Relaxed structures: Pm-3m LaPd3(110) on R-3m LiCoO2(10-14)

2 cells of LaPd3(110) on 3 of LiCoO2(10-14), with [1-10] along [20-2-1]; the film is strained by +0.5% and −4.7% in the plane and +2.3% along its normal. The learned potential PET-MAD placed the film on the substrate, for up to three pairs of terminations. DFT then relaxed up to 6 Å on each side of the interface, with the rest of the substrate held and the rest of the film rigid, and the same atoms of each slab alone.

The interface (27 Co, 8 La, 27 Li, 54 O and 24 Pd atoms), relaxed in r2SCAN+rVV10:
140
Lattice="0 5.641 0 -8.4092 0 0 0 0 43.2" pbc="T T F"
Li -8.408 0.209 6.983
Li -5.605 0.209 6.983
Li -2.802 0.209 6.983
O -7.006 1.705 6.984
O -4.203 1.705 6.984
O -1.399 1.705 6.984
Co -8.408 2.945 7.088
Co -5.605 2.945 7.088
Co -2.802 2.945 7.088
O -7.006 4.269 7.101
O -4.203 4.269 7.101
O -1.4 4.269 7.101
O -5.606 3.083 8.914
O -2.803 3.083 8.914
O 0 3.083 8.914
Li -7.01 1.497 8.991
Li -4.207 1.497 8.991
Li -1.404 1.497 8.991
Co -7.008 4.366 9.021
Co -4.205 4.366 9.021
Co -1.401 4.366 9.021
O -5.606 0.011 9.116
O -2.803 0.011 9.116
O 0.001 0.011 9.116
O -7.008 4.445 10.947
O -4.205 4.445 10.947
O -1.401 4.445 10.947
Co -5.606 0.104 11.024
Co -2.803 0.104 11.024
Co 0 0.104 11.024
Li -5.606 2.925 11.024
Li -2.803 2.925 11.024
Li 0 2.925 11.024
O -7.008 1.405 11.101
O -4.205 1.405 11.101
O -1.401 1.405 11.101
O -5.606 0.197 12.936
O -2.803 0.197 12.936
O 0 0.197 12.936
Co -7.008 1.497 13.012
Co -4.205 1.497 13.012
Co -1.401 1.497 13.012
Li -7.008 4.318 13.012
Li -4.205 4.318 13.012
Li -1.401 4.318 13.012
O -5.606 2.798 13.089
O -2.803 2.798 13.089
O 0 2.798 13.089
O -7.008 1.59 14.924
O -4.205 1.59 14.924
O -1.401 1.59 14.924
Li -5.606 0.07 15.001
Li -2.803 0.07 15.001
Li 0 0.07 15.001
Co -5.606 2.89 15.001
Co -2.803 2.89 15.001
Co 0 2.89 15.001
O -7.008 4.191 15.078
O -4.205 4.191 15.078
O -1.401 4.191 15.078
O -5.606 2.983 16.912
O -2.803 2.983 16.912
O 0 2.983 16.912
Li -7.008 1.462 16.989
Li -4.205 1.462 16.989
Li -1.401 1.462 16.989
Co -7.008 4.283 16.989
Co -4.205 4.283 16.989
Co -1.401 4.283 16.989
O -5.606 5.584 17.066
O -2.803 5.584 17.066
O 0 5.584 17.066
O -7.008 4.376 18.896
O -4.204 4.379 18.895
O -1.401 4.376 18.896
Co -5.608 0.034 18.974
Co -2.8 0.034 18.974
Co 0.001 0.032 18.981
O -4.204 1.331 19.038
Li 0 2.841 18.974
Li -5.612 2.851 18.971
Li -2.796 2.852 18.97
O -7.012 1.33 19.054
O -1.396 1.33 19.053
O -5.606 0.13 20.879
O -2.801 0.13 20.879
O 0.001 0.115 20.899
Co -4.203 1.44 20.939
Co -7.013 1.431 20.982
Co -1.395 1.432 20.981
O -5.624 2.729 21.036
O -2.784 2.73 21.034
Li -7.006 4.196 20.956
Li -4.204 4.203 20.995
Li -1.401 4.198 20.957
O -8.408 2.739 21.083
O -4.201 1.464 22.844
Li -5.585 5.555 22.84
Li -2.821 5.556 22.844
O -7.005 1.47 22.887
O -1.401 1.473 22.883
Li -8.408 5.51 22.89
Co -5.567 2.749 23.028
Co -2.837 2.752 23.025
Co -8.407 2.76 23.067
O -4.204 4.084 23.129
O -6.972 4.068 23.291
O -1.431 4.071 23.287
Pd -4.187 1.845 25.019
Pd -8.379 1.488 25.141
La -6.327 3.967 25.582
La -2.034 3.962 25.585
Pd -6.214 1.044 26.423
Pd -2.144 1.045 26.409
Pd -8.385 5.321 27.491
Pd -8.384 2.596 27.584
Pd -4.178 2.592 27.6
Pd -4.177 5.295 27.581
Pd -6.301 3.964 28.991
Pd -2.056 3.964 28.993
La -6.284 1.136 29.173
La -2.074 1.137 29.167
Pd -8.383 2.539 30.603
Pd -4.179 2.539 30.603
Pd -8.383 5.36 30.603
Pd -4.179 5.36 30.603
La -6.28 3.95 32.064
La -2.076 3.95 32.064
Pd -6.279 1.144 32.181
Pd -2.075 1.144 32.181
Pd -8.381 5.398 33.578
Pd -4.177 5.398 33.578
Pd -8.382 2.504 33.656
Pd -4.178 2.504 33.656
Pd -6.281 3.883 34.915
Pd -2.076 3.883 34.915
La -6.276 1.133 35.354
La -2.071 1.133 35.354
Pd -8.386 4.798 36.236
Pd -4.181 4.798 36.236

The strained slab of Pm-3m LaPd3(110) alone (8 La and 24 Pd atoms), relaxed in r2SCAN+rVV10:
32
Lattice="0 5.641 0 -8.4092 0 0 0 0 25.6" pbc="T T F"
Pd -8.379 2.034 7.193
Pd -4.169 2.035 7.194
La -6.274 3.958 8.073
La -2.069 3.953 8.066
Pd -2.07 1.045 8.489
Pd -6.274 1.052 8.487
Pd -8.376 5.321 9.735
Pd -4.172 5.322 9.735
Pd -8.376 2.554 9.831
Pd -4.172 2.555 9.831
Pd -6.274 3.953 11.21
Pd -2.069 3.953 11.208
La -6.274 1.122 11.351
La -2.069 1.122 11.351
Pd -8.376 2.528 12.796
Pd -4.171 2.528 12.796
Pd -8.376 5.349 12.796
Pd -4.171 5.349 12.796
La -6.273 3.939 14.256
La -2.068 3.939 14.256
Pd -6.272 1.133 14.373
Pd -2.067 1.133 14.373
Pd -8.375 2.493 15.848
Pd -4.17 2.493 15.848
Pd -8.374 5.388 15.771
Pd -4.169 5.388 15.771
Pd -6.273 3.872 17.107
Pd -2.069 3.872 17.107
La -6.268 1.122 17.546
La -2.063 1.122 17.546
Pd -8.378 4.787 18.428
Pd -4.173 4.787 18.428

The interface (27 Co, 8 La, 27 Li, 54 O and 24 Pd atoms), relaxed in r2SCAN+rVV10:
140
Lattice="0 5.641 0 -8.4092 0 0 0 0 43.2" pbc="T T F"
Li -8.408 0.209 7.282
Li -5.605 0.209 7.282
Li -2.802 0.209 7.282
O -7.006 1.705 7.283
O -4.203 1.705 7.283
O -1.399 1.705 7.283
Co -8.408 2.945 7.386
Co -5.605 2.945 7.386
Co -2.802 2.945 7.386
O -7.006 4.269 7.4
O -4.203 4.269 7.4
O -1.4 4.269 7.4
O -5.606 3.083 9.212
O -2.803 3.083 9.212
O 0 3.083 9.212
Li -7.01 1.497 9.29
Li -4.207 1.497 9.29
Li -1.404 1.497 9.29
Co -7.008 4.366 9.32
Co -4.205 4.366 9.32
Co -1.401 4.366 9.32
O -5.606 0.011 9.415
O -2.803 0.011 9.415
O 0.001 0.011 9.415
O -7.008 4.445 11.246
O -4.205 4.445 11.246
O -1.401 4.445 11.246
Co -5.606 0.104 11.323
Co -2.803 0.104 11.323
Co 0 0.104 11.323
Li -5.606 2.925 11.323
Li -2.803 2.925 11.323
Li 0 2.925 11.323
O -7.008 1.405 11.4
O -4.205 1.405 11.4
O -1.401 1.405 11.4
O -5.606 0.197 13.235
O -2.803 0.197 13.235
O 0 0.197 13.235
Co -7.008 1.497 13.311
Co -4.205 1.497 13.311
Co -1.401 1.497 13.311
Li -7.008 4.318 13.311
Li -4.205 4.318 13.311
Li -1.401 4.318 13.311
O -5.606 2.798 13.388
O -2.803 2.798 13.388
O 0 2.798 13.388
O -7.008 1.59 15.223
O -4.205 1.59 15.223
O -1.401 1.59 15.223
Li -5.606 0.07 15.3
Li -2.803 0.07 15.3
Li 0 0.07 15.3
Co -5.606 2.89 15.3
Co -2.803 2.89 15.3
Co 0 2.89 15.3
O -7.008 4.191 15.377
O -4.205 4.191 15.377
O -1.401 4.191 15.377
O -5.606 2.983 17.211
O -2.803 2.983 17.211
O 0 2.983 17.211
Li -7.008 1.462 17.288
Li -4.205 1.462 17.288
Li -1.401 1.462 17.288
Co -7.008 4.283 17.288
Co -4.205 4.283 17.288
Co -1.401 4.283 17.288
O -5.606 5.584 17.365
O -2.803 5.584 17.365
O 0 5.584 17.365
O -7.008 4.375 19.201
O -4.206 4.379 19.195
O -1.401 4.379 19.195
Co -8.408 0.034 19.278
Co -5.607 0.035 19.277
Co -2.803 0.039 19.264
O -4.21 1.338 19.345
O -1.396 1.337 19.347
Li -8.403 2.844 19.27
Li -5.614 2.844 19.27
Li -2.803 2.845 19.265
O -7.008 1.335 19.371
O -2.804 0.124 21.147
O -5.601 0.118 21.181
O -0.006 0.118 21.183
Co -7.008 1.42 21.304
Co -4.206 1.434 21.273
Co -1.401 1.433 21.274
Li -7.008 4.191 21.314
Li -4.206 4.163 21.261
Li -1.4 4.165 21.267
O -5.606 2.713 21.41
O -2.804 2.723 21.357
O -0.001 2.711 21.413
Li -2.808 5.627 22.951
Li -5.486 5.561 23.078
Li -0.113 5.561 23.088
O -7.008 1.432 23.225
O -4.2 1.441 23.179
O -1.409 1.439 23.181
Co -5.598 2.735 23.399
Co -2.805 2.707 23.364
Co -0.009 2.735 23.399
O -7.008 4.074 23.418
O -4.181 4.085 23.515
O -1.427 4.082 23.502
La -2.776 4.569 25.499
La -6.966 4.721 25.641
Pd -6.981 1.914 25.699
Pd -2.752 1.763 25.801
Pd -4.879 3.238 27.135
Pd -0.656 3.244 27.134
Pd -4.865 0.418 27.195
Pd -0.668 0.416 27.197
Pd -2.769 4.671 28.623
La -6.974 1.856 28.703
La -2.767 1.868 28.745
Pd -6.971 4.67 28.68
Pd -4.872 0.437 30.19
Pd -0.665 0.436 30.191
Pd -4.873 3.274 30.179
Pd -0.663 3.274 30.179
Pd -6.972 1.857 31.671
Pd -2.767 1.857 31.671
La -6.974 4.675 31.716
La -2.769 4.675 31.716
Pd -4.87 0.475 33.128
Pd -0.665 0.475 33.128
Pd -4.87 3.242 33.131
Pd -0.666 3.242 33.131
Pd -6.971 4.685 34.638
Pd -2.767 4.685 34.638
La -6.974 1.862 34.833
La -2.77 1.862 34.833
Pd -4.869 0.387 35.932
Pd -0.665 0.387 35.932
Pd -4.87 3.34 35.931
Pd -0.666 3.34 35.931

The strained slab of Pm-3m LaPd3(110) alone (8 La and 24 Pd atoms), relaxed in r2SCAN+rVV10:
32
Lattice="0 5.641 0 -8.4092 0 0 0 0 24" pbc="T T F"
La -6.978 4.679 6.882
La -2.774 4.679 6.882
Pd -6.978 1.856 7.07
Pd -2.774 1.856 7.07
Pd -4.876 0.434 8.323
Pd -0.672 0.434 8.323
Pd -4.876 3.278 8.324
Pd -0.672 3.278 8.324
Pd -6.979 4.675 9.839
Pd -2.774 4.675 9.839
La -6.978 1.855 9.969
La -2.774 1.855 9.969
Pd -4.876 0.436 11.403
Pd -0.672 0.436 11.403
Pd -4.877 3.273 11.402
Pd -0.672 3.273 11.402
Pd -6.978 1.854 12.901
Pd -2.773 1.854 12.901
La -6.98 4.672 12.946
La -2.775 4.672 12.946
Pd -4.876 0.472 14.358
Pd -0.671 0.472 14.358
Pd -4.876 3.239 14.361
Pd -0.672 3.239 14.361
Pd -6.977 4.682 15.868
Pd -2.773 4.682 15.868
La -6.98 1.859 16.063
La -2.776 1.859 16.063
Pd -4.875 0.385 17.162
Pd -0.671 0.385 17.162
Pd -4.877 3.337 17.16
Pd -0.672 3.337 17.16

The interface (27 Co, 8 La, 27 Li, 54 O and 24 Pd atoms), relaxed in r2SCAN+rVV10:
140
Lattice="0 5.641 0 -8.4092 0 0 0 0 43.2" pbc="T T F"
Li -8.408 0.209 7.359
Li -5.605 0.209 7.359
Li -2.802 0.209 7.359
O -7.006 1.705 7.36
O -4.203 1.705 7.36
O -1.399 1.705 7.36
Co -8.408 2.945 7.464
Co -5.605 2.945 7.464
Co -2.802 2.945 7.464
O -7.006 4.269 7.478
O -4.203 4.269 7.478
O -1.4 4.269 7.478
O -5.606 3.083 9.29
O -2.803 3.083 9.29
O 0 3.083 9.29
Li -7.01 1.497 9.367
Li -4.207 1.497 9.367
Li -1.404 1.497 9.367
Co -7.008 4.366 9.397
Co -4.205 4.366 9.397
Co -1.401 4.366 9.397
O -5.606 0.011 9.493
O -2.803 0.011 9.493
O 0.001 0.011 9.493
O -7.008 4.445 11.324
O -4.205 4.445 11.324
O -1.401 4.445 11.324
Co -5.606 0.104 11.401
Co -2.803 0.104 11.401
Co 0 0.104 11.401
Li -5.606 2.925 11.401
Li -2.803 2.925 11.401
Li 0 2.925 11.401
O -7.008 1.405 11.478
O -4.205 1.405 11.478
O -1.401 1.405 11.478
O -5.606 0.197 13.312
O -2.803 0.197 13.312
O 0 0.197 13.312
Co -7.008 1.497 13.389
Co -4.205 1.497 13.389
Co -1.401 1.497 13.389
Li -7.008 4.318 13.389
Li -4.205 4.318 13.389
Li -1.401 4.318 13.389
O -5.606 2.798 13.466
O -2.803 2.798 13.466
O 0 2.798 13.466
O -7.008 1.59 15.3
O -4.205 1.59 15.3
O -1.401 1.59 15.3
Li -5.606 0.07 15.377
Li -2.803 0.07 15.377
Li 0 0.07 15.377
Co -5.606 2.89 15.377
Co -2.803 2.89 15.377
Co 0 2.89 15.377
O -7.008 4.191 15.454
O -4.205 4.191 15.454
O -1.401 4.191 15.454
O -5.606 2.983 17.288
O -2.803 2.983 17.288
O 0 2.983 17.288
Li -7.008 1.462 17.365
Li -4.205 1.462 17.365
Li -1.401 1.462 17.365
Co -7.008 4.283 17.365
Co -4.205 4.283 17.365
Co -1.401 4.283 17.365
O -5.606 5.584 17.442
O -2.803 5.584 17.442
O 0 5.584 17.442
Li -2.8 2.85 19.341
Li -0.001 2.85 19.341
Li -5.605 2.85 19.335
O -7.006 4.377 19.275
O -4.204 4.377 19.275
O -1.401 4.378 19.274
Co -5.605 0.034 19.354
Co -2.801 0.035 19.352
Co 0 0.035 19.352
O -7.006 1.331 19.43
O -4.205 1.331 19.43
O -1.401 1.33 19.427
O -5.605 0.13 21.265
O -2.8 0.13 21.261
O 0 0.13 21.261
Co -7.007 1.427 21.346
Co -4.202 1.427 21.347
Co -1.4 1.432 21.35
Li -4.199 4.25 21.341
Li -7.01 4.251 21.341
O -5.604 2.714 21.44
O -2.798 2.715 21.425
O -0.002 2.715 21.425
Li -1.4 4.218 21.356
O -6.994 1.517 23.267
O -4.214 1.517 23.268
O -1.399 1.516 23.262
Co -8.395 2.827 23.345
Co -5.604 2.84 23.345
Co -2.813 2.827 23.346
Li -5.603 5.61 23.349
Li -2.696 5.575 23.258
Li -0.104 5.575 23.26
O -7.008 4.107 23.395
O -4.199 4.107 23.397
O -1.399 4.08 23.439
Pd -3.608 1.35 25.477
Pd -7.587 1.35 25.477
Pd -7.519 4.306 25.458
Pd -3.677 4.306 25.459
La -1.393 2.853 26.347
Pd -1.393 0.009 26.752
Pd -5.598 0.008 26.919
La -5.597 2.809 26.895
Pd -7.758 4.219 28.244
Pd -3.436 4.22 28.245
Pd -7.753 1.422 28.27
Pd -3.44 1.422 28.271
La -1.392 0.005 29.741
Pd -1.392 2.827 29.711
La -5.597 0.004 29.786
Pd -5.596 2.828 29.816
Pd -7.698 1.41 31.267
Pd -3.494 1.41 31.267
Pd -7.7 4.243 31.271
Pd -3.495 4.243 31.271
La -5.598 2.827 32.73
La -1.393 2.827 32.73
Pd -5.593 0.009 32.865
Pd -1.388 0.009 32.865
Pd -7.696 1.391 34.358
Pd -3.492 1.391 34.358
Pd -7.694 4.266 34.358
Pd -3.49 4.266 34.358
Pd -5.595 2.829 35.597
Pd -1.39 2.829 35.597
La -5.593 0.016 35.852
La -1.388 0.016 35.852

The strained slab of Pm-3m LaPd3(110) alone (8 La and 24 Pd atoms), relaxed in r2SCAN+rVV10:
32
Lattice="0 5.641 0 -8.4092 0 0 0 0 24" pbc="T T F"
Pd -7.692 1.342 6.811
Pd -3.487 1.342 6.811
Pd -7.692 4.294 6.812
Pd -3.488 4.294 6.812
La -5.59 2.817 7.973
La -1.386 2.817 7.973
Pd -5.59 5.638 8.133
Pd -1.385 5.638 8.133
Pd -7.693 1.415 9.619
Pd -3.488 1.415 9.619
Pd -7.693 4.218 9.62
Pd -3.488 4.218 9.62
Pd -5.591 2.815 11.078
Pd -1.386 2.815 11.078
La -5.591 5.635 11.088
La -1.386 5.635 11.088
Pd -7.692 1.396 12.581
Pd -3.488 1.396 12.581
Pd -7.694 4.229 12.586
Pd -3.489 4.229 12.586
La -5.592 2.814 14.044
La -1.387 2.814 14.044
Pd -5.587 5.637 14.179
Pd -1.382 5.637 14.179
Pd -7.69 1.377 15.672
Pd -3.486 1.377 15.672
Pd -7.689 4.253 15.672
Pd -3.484 4.253 15.672
Pd -5.589 2.815 16.912
Pd -1.385 2.815 16.912
La -5.587 0.003 17.166
La -1.382 0.003 17.166
